Relaxed point defects in Sm4MgRu (F-43m)

Each is one defect in a periodic cell, named by the atoms that it adds and removes. Nearby atoms may have rearranged, and its site needn't be the most stable one. Unless it was free, the lattice is the bulk crystal's, which may come from another functional.

One interstitial H atom (HMg4Ru4Sm16), relaxed in r2SCAN with the lattice free:
25
Lattice="6.9536 0 -6.9536 -6.9536 -6.9536 0 0 6.9536 -6.9536" pbc="T T T"
Sm 1.295 1.3 -12.587
Sm 5.629 5.634 -12.587
Mg 4.552 2.377 -11.509
Mg 2.372 4.557 -11.509
Sm -0.015 -0.01 -9.576
Mg 2.372 2.377 -9.33
Mg 4.552 4.557 -9.33
Sm 5.629 1.3 -8.253
Sm 1.295 5.634 -8.253
Sm -0.015 -2.643 -6.943
Sm -2.648 -0.01 -6.943
H -0.015 -0.01 -6.943
Sm 2.618 -0.01 -6.943
Sm -0.015 2.623 -6.943
Sm -3.492 -3.487 -6.087
Ru -1.574 -5.404 -5.383
Ru -5.409 -1.57 -5.383
Sm -0.015 -0.01 -4.31
Sm -3.492 -6.108 -3.466
Sm -6.113 -3.487 -3.466
Sm -0.871 -3.487 -3.466
Sm -3.492 -0.866 -3.466
Ru -5.409 -5.404 -1.549
Ru -1.574 -1.57 -1.549
Sm -3.492 -3.487 -0.845
